Relaxed surfaces of Pd2Ge (P-62m)

Miller indices refer to the conventional cell with roughly a = 6.7 Å, c = 3.5 Å. A slab's termination, or an adsorbate's site, needn't be the most stable one. Unless it was free, the lattice is the bulk crystal's, which may come from another functional.

A (11-21) slab with H added as an adsorbate (Ge9HPd18), relaxed in RPBE with the first 14 atoms held:
28
Lattice="7.6756 0 0 -1.3795 7.5506 0 0 0 20.4193" pbc="T T F"
Ge 6.162 7.39 5.885
Pd 4.594 5.509 6.045
Pd 2.272 0.379 6.449
Pd -0.035 2.303 6.449
Pd 2.786 3.342 6.539
Ge 5.39 3.299 6.923
Ge 2.276 5.895 6.923
Pd 5.207 0.562 7.008
Pd -0.383 5.224 7.008
Ge 1.639 1.965 8.346
Pd 0.011 0.013 8.434
Pd 4.076 2.422 8.916
Pd 1.65 4.444 8.916
Pd 4.462 5.352 8.874
Pd 6.905 2.803 9.176
Pd 1.517 7.296 9.176
Ge 5.428 0.285 9.575
Ge -0.696 5.391 9.575
Pd 1.371 1.644 10.883
Ge 2.98 3.574 11.097
Pd 5.393 4.148 11.307
Pd 3.111 6.05 11.307
Pd 5.878 7.05 11.445
Pd 4.279 1.387 11.583
Pd 0.596 4.459 11.583
Ge 6.745 2.094 11.746
Ge 0.847 7.012 11.746
H 4.785 5.739 12.114

A (11-21) slab with H added as an adsorbate (Ge9HPd18), relaxed in RPBE with the first 13 atoms held:
28
Lattice="7.6756 0 0 -1.3795 7.5506 0 0 0 20.4193" pbc="T T F"
Ge 6.884 2.205 6.08
Ge 0.932 7.168 6.08
Pd 4.414 1.568 6.286
Pd 0.749 4.623 6.286
Pd 5.579 4.28 6.642
Pd 3.207 6.257 6.642
Pd 6.004 7.201 6.553
Ge 3.16 3.79 6.847
Pd 1.542 1.849 6.982
Ge 5.477 0.431 8.346
Ge -0.56 5.465 8.346
Pd 6.945 2.737 8.61
Pd 1.444 7.324 8.61
Pd 4.084 2.502 8.94
Pd 1.725 4.466 8.939
Pd 4.486 5.388 9.085
Pd 0.043 0.049 9.43
Ge 1.652 1.98 9.555
Pd 5.23 0.578 10.887
Pd -0.378 5.239 10.884
Ge 5.419 3.278 10.982
Ge 2.251 5.92 10.977
Pd 2.757 3.3 11.401
Pd 2.255 0.421 11.554
Pd 0.014 2.29 11.554
Pd 4.554 5.463 11.885
Ge 6.125 7.34 11.974
H 1.774 2.135 12.383

A (11-21) slab with S added as an adsorbate (Ge9Pd18S), relaxed in RPBE with the first 13 atoms held:
28
Lattice="7.6756 0 0 -1.3795 7.5506 0 0 0 20.4193" pbc="T T F"
Ge 6.884 2.205 6.08
Ge 0.932 7.168 6.08
Pd 4.414 1.568 6.286
Pd 0.749 4.623 6.286
Pd 5.579 4.28 6.642
Pd 3.207 6.257 6.642
Pd 6.004 7.201 6.553
Ge 3.16 3.79 6.847
Pd 1.542 1.849 6.982
Ge 5.477 0.431 8.346
Ge -0.56 5.465 8.346
Pd 6.945 2.737 8.61
Pd 1.444 7.324 8.61
Pd 1.726 4.427 8.945
Pd 4.095 2.504 8.962
Pd 4.44 5.445 9.107
Pd 0.041 0.056 9.456
Ge 1.639 1.976 9.561
Ge 5.491 3.442 10.876
Pd -0.25 5.326 10.933
Ge 2.347 5.911 10.934
Pd 5.269 0.632 10.994
Pd 2.733 3.389 11.398
Pd 2.376 0.441 11.548
Pd -0.014 2.347 11.465
Pd 4.641 5.514 11.936
Ge 6.246 7.392 12.007
S 3.956 1.836 12.7

A (11-21) slab with S added as an adsorbate (Ge9Pd18S), relaxed in RPBE with the first 13 atoms held:
28
Lattice="7.6756 0 0 -1.3795 7.5506 0 0 0 20.4193" pbc="T T F"
Ge 6.884 2.205 6.08
Ge 0.932 7.168 6.08
Pd 4.414 1.568 6.286
Pd 0.749 4.623 6.286
Pd 5.579 4.28 6.642
Pd 3.207 6.257 6.642
Pd 6.004 7.201 6.553
Ge 3.16 3.79 6.847
Pd 1.542 1.849 6.982
Ge 5.477 0.431 8.346
Ge -0.56 5.465 8.346
Pd 6.945 2.737 8.61
Pd 1.444 7.324 8.61
Pd 4.078 2.506 8.937
Pd 1.73 4.459 8.937
Pd 4.488 5.389 9.143
Pd 0.054 0.064 9.426
Ge 1.651 1.979 9.554
Pd 5.237 0.569 10.875
Pd -0.393 5.252 10.875
Ge 5.414 3.329 10.966
Ge 2.298 5.931 10.957
Pd 2.797 3.357 11.389
Pd 2.273 0.407 11.586
Pd -0.014 2.311 11.586
Pd 4.557 5.475 12
Ge 6.115 7.337 11.972
S 1.841 2.217 13.177
